Relaxed structures from a DFT study of an N vacancy near the interface of Al2O3 on GaN(0001)

They can include metastable forms and reference structures, such as a clean host or a free molecule. Learned potentials proposed many of the starting structures, and made any amorphous part.

A periodic cell (Al104Ga150H8N149O158, charge -1), relaxed in HSE06:
569
Lattice="11.037 11.47 0 -11.92 11.47 0 -0.3313 -0.3754 23.6772" pbc="T T T"
N -3.626 5.501 0.043
N 0.778 10.106 0.049
N 0.37 21.599 0.037
N 2.504 4.013 0.064
N -0.538 4.793 0.13
N 8.283 13.928 0.117
N -3.249 14.03 0.145
N 2.059 15.488 0.088
N 0.321 1.698 0.2
N 4.746 6.267 0.189
N 6.978 8.483 0.163
N -4.524 8.562 0.158
N -7.576 9.372 0.192
N 3.898 9.363 0.193
N -5.385 11.649 0.244
N 6.088 11.616 0.245
N -0.148 13.2 0.221
N -1.021 16.321 0.181
N 4.305 17.736 0.174
N 1.67 7.077 0.268
N -1.45 7.85 0.301
N -2.348 10.931 0.296
N 9.15 10.896 0.288
N 1.256 18.543 0.272
N -1.782 19.41 0.291
Ga -8.933 10.644 0.747
Ga 2.543 10.625 0.748
Ga -6.789 12.942 0.657
Ga 4.709 12.937 0.674
Ga -9.771 13.679 0.694
Ga 1.691 13.676 0.711
Ga 6.899 15.21 0.675
Ga -4.743 15.382 0.695
Ga -7.602 15.951 0.731
Ga -1.016 3.014 0.774
Ga 1.221 5.253 0.797
Ga -1.911 6.015 0.805
Ga -4.927 6.756 0.775
Ga 3.503 7.558 0.819
Ga 0.333 8.369 0.84
Ga -5.813 9.839 0.834
Ga 5.686 9.761 0.824
Ga -0.531 11.366 0.806
Ga -1.503 14.547 0.813
Ga 3.853 15.939 0.752
Ga 0.749 16.734 0.826
Ga -5.056 17.932 0.826
Ga 3.047 19.048 0.83
Ga -0.961 22.813 0.804
Ga -2.805 9.113 0.89
Ga 8.685 9.059 0.888
Ga 7.847 12.192 0.852
Ga -3.643 12.272 0.866
Ga -2.463 17.639 0.891
Ga -0.052 19.873 0.851
N 2.11 2.208 2.671
N -0.982 2.979 2.725
N 4.308 4.48 2.709
N 1.225 5.267 2.743
N -4.947 6.793 2.736
N -8.929 10.634 2.714
N 2.543 10.621 2.714
N -0.526 11.381 2.75
N 10.956 11.382 2.747
N -6.735 12.919 2.66
N 4.744 12.909 2.666
N 1.672 13.674 2.683
N 6.951 15.203 2.675
N 3.871 15.961 2.716
N -1.87 6.022 2.755
N 3.443 7.559 2.763
N 0.351 8.335 2.775
N -2.757 9.099 2.813
N 8.738 9.094 2.819
N 5.658 9.839 2.765
N -5.828 9.862 2.771
N -3.63 12.172 2.792
N 7.845 12.165 2.78
N -1.416 14.455 2.759
N -4.511 15.189 2.756
N 0.806 16.738 2.766
N -5.356 18.231 2.785
N 3.006 19.039 2.767
N -0.061 19.82 2.79
N -2.243 17.506 2.876
Ga 4.788 6.264 3.335
Ga -8.483 12.42 3.341
Ga 2.99 12.404 3.343
Ga -6.272 14.693 3.347
Ga 5.199 14.682 3.331
Ga 0.354 1.705 3.356
Ga 2.555 3.983 3.353
Ga -0.536 4.756 3.384
Ga -3.639 5.502 3.361
Ga 1.68 7.047 3.389
Ga -1.422 7.81 3.391
Ga 6.973 8.544 3.399
Ga -4.523 8.575 3.409
Ga 3.877 9.349 3.368
Ga -7.606 9.366 3.377
Ga 0.796 10.116 3.404
Ga -2.302 10.893 3.403
Ga 9.18 10.883 3.397
Ga 6.067 11.641 3.36
Ga -5.412 11.669 3.369
Ga -0.09 13.175 3.368
Ga -3.192 13.961 3.405
Ga 8.282 13.956 3.368
Ga 2.115 15.447 3.368
Ga -0.952 16.227 3.43
Ga -4.037 16.962 3.409
Ga 4.325 17.744 3.362
Ga 1.239 18.521 3.408
Ga -1.836 19.294 3.428
Ga 0.364 21.598 3.412
N 0.349 1.697 5.317
N 2.54 3.986 5.319
N -0.536 4.751 5.339
N -3.629 5.516 5.315
N 4.763 6.287 5.311
N 1.665 7.042 5.342
N -1.416 7.808 5.343
N -7.608 9.358 5.331
N 3.869 9.355 5.324
N 0.785 10.105 5.35
N 9.188 10.886 5.349
N 6.078 11.65 5.314
N -5.4 11.653 5.324
N -8.493 12.41 5.306
N 2.986 12.404 5.305
N -0.087 13.158 5.33
N 8.298 13.943 5.325
N -6.279 14.692 5.316
N 5.205 14.692 5.295
N 2.108 15.45 5.33
N 4.323 17.758 5.318
N -4.511 8.587 5.354
N 6.975 8.587 5.355
N -2.292 10.879 5.355
N -3.167 13.931 5.367
N -0.956 16.208 5.388
N -4.055 16.982 5.366
N 1.231 18.513 5.359
N -1.843 19.294 5.38
N 0.351 21.584 5.356
Ga 4.317 4.503 5.925
Ga 6.535 6.793 5.949
Ga 3.439 7.562 5.943
Ga 4.748 12.913 5.945
Ga 3.88 15.966 5.93
Ga -0.086 -0.08 5.989
Ga 2.106 2.205 5.969
Ga -0.97 2.965 5.972
Ga 1.226 5.261 5.981
Ga -1.867 6.024 5.964
Ga -4.945 6.795 5.954
Ga -8.039 7.567 5.957
Ga 0.348 8.319 5.985
Ga -2.731 9.091 5.977
Ga 8.747 9.097 5.982
Ga -5.841 9.873 5.963
Ga 5.64 9.864 5.951
Ga -8.928 10.634 5.976
Ga 2.548 10.626 5.971
Ga -0.527 11.384 5.997
Ga -3.63 12.147 5.976
Ga 7.848 12.152 5.955
Ga -6.731 12.919 5.954
Ga 1.667 13.667 5.978
Ga -1.401 14.426 6.002
Ga -4.509 15.203 5.964
Ga 6.966 15.207 5.95
Ga 0.797 16.729 6.005
Ga -2.292 17.497 5.977
Ga -0.085 19.798 6.001
N 2.097 2.201 7.934
N -0.961 2.955 7.935
N -4.065 3.74 7.902
N 4.313 4.513 7.874
N -1.871 6.02 7.916
N -4.935 6.812 7.9
N 6.541 6.816 7.901
N -8.045 7.571 7.908
N 3.427 7.574 7.899
N 0.347 8.311 7.942
N -2.714 9.088 7.929
N -5.845 9.882 7.914
N 5.634 9.882 7.902
N -8.942 10.627 7.926
N 2.533 10.628 7.923
N -11.992 11.375 7.946
N -3.629 12.132 7.932
N 7.855 12.143 7.91
N -6.744 12.918 7.903
N 4.735 12.919 7.895
N 1.658 13.666 7.942
N -4.507 15.206 7.92
N 3.876 15.978 7.876
N -2.304 17.492 7.934
N -3.154 20.565 7.935
N 1.216 5.26 7.957
N -0.515 11.371 7.956
N -1.394 14.416 7.964
N 0.786 16.729 7.978
N -0.085 19.785 7.954
Ga -2.74 2.454 8.536
Ga 2.572 3.981 8.534
Ga -6.707 6.295 8.492
Ga 4.77 6.302 8.485
Ga -4.5 8.615 8.518
Ga 6.978 8.617 8.512
Ga -7.612 9.362 8.541
Ga 3.866 9.365 8.53
Ga 6.075 11.671 8.543
Ga -3.181 13.919 8.542
Ga -6.289 14.704 8.504
Ga 5.196 14.7 8.504
Ga 2.135 15.442 8.547
Ga 0.346 1.671 8.615
Ga -0.573 4.748 8.574
Ga -3.633 5.526 8.558
Ga 1.679 7.055 8.569
Ga -1.412 7.786 8.582
Ga -10.686 10.086 8.612
Ga 0.792 10.08 8.613
Ga -2.283 10.876 8.584
Ga 9.196 10.883 8.573
Ga -5.411 11.672 8.567
Ga -8.496 12.4 8.575
Ga 2.984 12.398 8.583
Ga -0.087 13.133 8.638
Ga -1.01 16.217 8.584
Ga -4.075 17.001 8.553
Ga 1.242 18.526 8.579
Ga -1.85 19.261 8.584
N -6.694 6.312 10.417
N 4.782 6.325 10.412
N 6.99 8.673 10.446
N -6.297 14.723 10.434
N 5.191 14.721 10.433
N -2.736 2.461 10.474
N 2.601 3.979 10.497
N -3.662 5.53 10.523
N -1.41 7.751 10.537
N -4.492 8.666 10.452
N -7.626 9.37 10.482
N 3.855 9.383 10.472
N -2.262 10.883 10.534
N 9.221 10.892 10.521
N -5.443 11.722 10.522
N 6.056 11.721 10.488
N -8.525 12.39 10.529
N 2.96 12.394 10.541
N -3.178 13.924 10.479
N 2.161 15.44 10.508
N -4.109 17.007 10.521
N -1.848 19.228 10.54
N 0.337 1.638 10.608
N -0.602 4.746 10.551
N 1.701 7.027 10.558
N -10.677 10.02 10.577
N 0.804 10.015 10.58
N -0.092 13.099 10.638
N -1.043 16.214 10.561
N 1.26 18.499 10.563
Ga 1.224 5.215 11
Ga -4.53 15.19 11.033
Ga 0.786 16.685 10.997
Ga -1.003 2.932 11.139
Ga -4.087 3.716 11.054
Ga 4.376 4.563 11.065
Ga -4.964 6.867 11.068
Ga 6.512 6.879 11.069
Ga -7.986 7.581 11.085
Ga 3.493 7.597 11.072
Ga -2.706 9.104 11.093
Ga 8.776 9.116 11.082
Ga -5.851 9.919 11.069
Ga 5.633 9.932 11.054
Ga -1.443 14.396 11.138
Ga 3.936 16.02 11.072
Ga 2.115 2.211 11.165
Ga 0.338 8.232 11.247
Ga -8.94 10.608 11.201
Ga 2.539 10.612 11.21
Ga -3.64 12.144 11.17
Ga 7.844 12.147 11.165
Ga -6.793 12.997 11.172
Ga 4.716 12.98 11.155
Ga 1.685 13.681 11.211
Ga -0.1 19.707 11.248
Ga -1.942 6.02 11.274
Ga -11.987 11.275 11.288
Ga -0.509 11.261 11.303
Ga -2.387 17.495 11.263
H -3.595 12.113 12.71
H 7.885 12.115 12.705
O 1.093 5.013 12.832
O -4.891 7.371 12.835
O 6.584 7.418 12.83
O 0.674 16.503 12.829
O -7.592 7.484 12.886
O 3.898 7.551 12.873
O -2.408 8.948 12.92
O -6.159 9.975 12.884
O 5.329 10.046 12.868
O 4.393 13.339 12.944
O -7.207 13.456 12.943
O -4.618 14.824 12.851
O 6.872 14.83 12.877
O 4.31 16.21 12.927
O -7.139 16.275 12.914
O -2.836 20.456 12.914
O 1.827 2.421 12.998
O -1.076 3.004 13.083
O -2.435 6.129 13.141
O 0.218 7.832 13.149
O -0.25 10.683 13.1
O -8.922 10.823 13.084
O 2.546 10.834 13.097
O 1.404 13.939 13.054
O -1.525 14.467 13.073
O -2.891 17.628 13.123
O -0.684 22.196 13.09
O -0.205 19.329 13.159
Al -3.773 19.168 13.649
Al -3.337 7.661 13.668
Al 5.154 14.74 13.748
Al -6.32 14.789 13.731
Al 0.539 3.559 13.776
Al -6.183 8.362 13.805
Al 5.3 8.441 13.799
Al 0.064 15.068 13.778
Al -2.749 2.911 13.885
Al 4.06 6.117 13.89
Al 0.845 6.369 13.927
Al 4.163 10.966 13.934
Al -3.207 14.358 13.866
Al 3.588 17.52 13.917
Al 0.408 17.852 13.926
Al -7.33 10.858 13.956
Al -0.915 9.178 14.073
Al -1.344 20.691 14.061
Al -10.347 11.148 14.301
Al 1.127 11.08 14.32
Al -9.012 13.828 14.422
Al 2.367 13.855 14.559
O 2.453 6.205 14.719
O -3.252 12.794 14.747
O -4.524 8.614 14.848
O 6.979 8.651 14.839
O 8.216 12.815 14.761
O -0.726 16.698 14.794
O 1.99 17.662 14.764
O -0.266 5.256 14.854
Al -2.124 5.743 14.925
Al -2.578 17.221 14.892
O -7.234 9.391 14.981
O 4.272 9.476 14.967
O -6.385 11.93 14.986
O 5.105 11.963 15.04
O -7.785 15.034 14.971
O 3.666 15.027 15.01
O -6.391 6.84 15.056
O 5.079 6.909 15.061
O -1.862 7.63 15.108
O -2.962 15.507 15.131
O -2.265 19.117 15.081
O 0.436 0.789 15.196
O -2.518 4.037 15.173
O 0.686 9.558 15.235
O -2.048 10.237 15.203
O 9.46 10.28 15.217
O -8.854 12.193 15.188
O -0.006 12.218 15.184
O 2.62 12.201 15.222
O -5.249 14.424 15.183
O 6.204 14.456 15.237
O 0.276 21.105 15.221
O 1.423 3.122 15.302
Al -1.765 11.954 15.357
Al 9.722 12.009 15.377
O 0.881 14.606 15.367
Al -4.894 12.629 15.57
Al 6.593 12.659 15.61
O -3.945 5.956 15.689
O -4.402 17.426 15.653
Al -3.529 9.639 15.925
Al 7.982 9.659 15.926
Al -4.991 7.324 16.128
Al 6.513 7.354 16.112
Al -4.471 15.687 16.233
Al -4.023 4.236 16.288
Al 2.477 6.538 16.454
O -4.231 11.092 16.541
Al -7.419 12.309 16.488
Al 4.071 12.319 16.519
Al 1.975 17.948 16.515
Al 0.664 2.044 16.622
O 7.265 11.099 16.558
Al 0.176 13.413 16.643
Al -0.586 16.493 16.591
Al -0.108 5.185 16.653
Al -7.423 9.144 16.671
Al 4.106 9.2 16.655
Al -7.648 15.411 16.686
Al 3.905 15.417 16.737
O -1.132 1.558 16.805
O 0.763 6.701 16.793
O -8.915 8.21 16.845
O 2.657 8.236 16.827
O -1.588 12.88 16.834
Al 0.941 8.92 16.873
O -2.175 17.296 16.877
O 0.307 17.915 16.901
Al 0.539 20.6 16.88
O -1.724 5.852 16.967
Al -1.912 7.626 17.042
Al -2.284 19.09 16.991
O -3.549 8.292 17.087
O 7.989 8.287 17.054
O -5.776 12.904 17.18
O 5.724 12.913 17.23
O -8.119 13.824 17.294
O 3.371 13.829 17.303
O -6.047 15.961 17.275
O 3.177 5.212 17.367
O -6.175 8.035 17.354
O 5.361 8.097 17.353
O -0.767 8.911 17.448
O -7.504 10.747 17.445
O 5.475 15.984 17.383
O 2.788 16.671 17.418
O -1.143 20.381 17.415
O 0.126 3.666 17.482
O 3.997 10.771 17.486
O -0.487 14.995 17.501
O -3.408 15.278 17.703
O -2.971 3.844 17.767
Al -1.965 2.459 18.027
Al -2.347 13.925 17.999
Al -4.778 11.837 18.061
Al 6.701 11.807 18.084
O 1.07 12.847 18.119
O -10.43 12.905 18.136
O 1.509 9.798 18.458
O -9.934 9.873 18.463
Al -2.829 16.838 18.56
Al -2.427 5.37 18.707
O 8.054 12.642 18.744
O -3.428 12.661 18.731
O -2.236 18.67 18.929
O -1.823 7.213 19.012
Al -8.629 13.801 18.997
Al 2.82 13.782 18.983
Al -6.426 7.681 19.076
Al 5.07 7.698 19.063
Al -1.216 9.344 19.125
Al -6.093 16.112 19.059
Al -1.641 20.807 19.091
O -5.584 10.805 19.241
Al 1.084 11.415 19.188
Al -10.39 11.47 19.197
Al 5.431 16.109 19.213
O 4.637 6.019 19.332
O 5.918 10.769 19.272
O -0.651 11.051 19.324
O -1.081 22.521 19.28
Al 0.318 3.5 19.356
O 2.142 3.705 19.358
O -0.778 4.979 19.434
Al 2.917 5.341 19.384
O 1.638 6.649 19.446
O -7.754 8.817 19.411
O 3.735 8.817 19.435
O -2.811 10.14 19.388
O 8.681 10.116 19.35
Al -7.402 10.653 19.35
Al 4.094 10.651 19.385
Al -0.171 14.965 19.405
O 1.653 15.146 19.361
O -1.236 16.446 19.384
Al 2.473 16.784 19.384
O 4.191 17.485 19.428
O -0.929 2.236 19.468
O -1.386 13.689 19.51
O -4.426 16.717 19.49
O 1.223 18.113 19.457
O -8.534 12.064 19.571
O 2.936 12.059 19.603
Al 1.478 19.921 19.643
O -3.957 5.201 19.713
Al 1.921 8.451 19.663
Al -2.086 11.999 19.703
Al 9.419 11.993 19.685
O -7.112 14.774 19.663
O 4.329 14.754 19.683
Al -0.239 6.681 19.84
Al -0.66 18.139 19.782
O -5.006 8.117 19.949
Al -4.384 9.705 19.883
Al 7.126 9.654 19.882
O 6.506 8.063 19.951
O -0.349 19.968 20.04
O 0.075 8.506 20.101
O -10.358 11.197 21.117
O 1.127 11.175 21.132
O 0.528 3.661 21.293
O 3.094 5.139 21.289
O -7.526 10.623 21.315
O 3.96 10.622 21.334
O -5.193 13.602 21.286
O 6.273 13.58 21.343
O 0.041 15.151 21.329
Al -4.31 16.643 21.26
O 2.59 16.603 21.307
O -2.642 12.141 21.434
O 8.863 12.105 21.407
O -9.465 8.661 21.462
O 2.019 8.65 21.476
O -8.57 13.752 21.471
O 2.92 13.757 21.548
O 5.348 16.249 21.534
O -6.043 16.3 21.541
O -1.163 17.799 21.522
O -2.528 3.859 21.588
O -0.738 6.323 21.566
O 7.263 9.717 21.645
O -4.26 9.772 21.649
Al -6.69 14.424 21.558
Al 4.772 14.418 21.566
O -3.027 15.424 21.598
Al -3.891 5.135 21.66
O -3.483 6.93 21.733
O -6.673 7.648 21.746
O 4.819 7.644 21.729
Al -8.78 11.932 21.675
Al 2.697 11.923 21.684
O -3.902 18.316 21.75
O -1.887 20.745 21.721
O -1.479 9.285 21.764
Al 0.457 9.598 21.783
Al 0.024 21.082 21.779
Al 2.23 3.662 21.852
Al -0.885 4.523 21.929
Al 6.621 8.038 21.941
Al -4.869 8.081 21.901
Al 7.883 13.61 21.913
Al 1.754 15.125 21.877
Al 4.502 5.903 22.048
Al -7.84 9.011 22.015
Al 3.65 8.997 22.018
Al -3.629 13.656 21.951
Al -1.353 16.044 22
Al 4.021 17.369 21.99
Al -1.879 7.544 22.155
Al -2.742 10.508 22.156
Al 8.766 10.476 22.151
Al -2.283 19 22.171
H -0.032 1.299 22.859
H 1.348 6.732 22.928
H -5.673 11.238 22.903
H 5.793 11.208 22.904
H -0.512 12.811 22.88
H 0.913 18.194 22.932
N -8.856 11.98 23.639
N -6.769 14.27 23.569
N 2.629 11.988 23.658
N 4.8 14.33 23.652
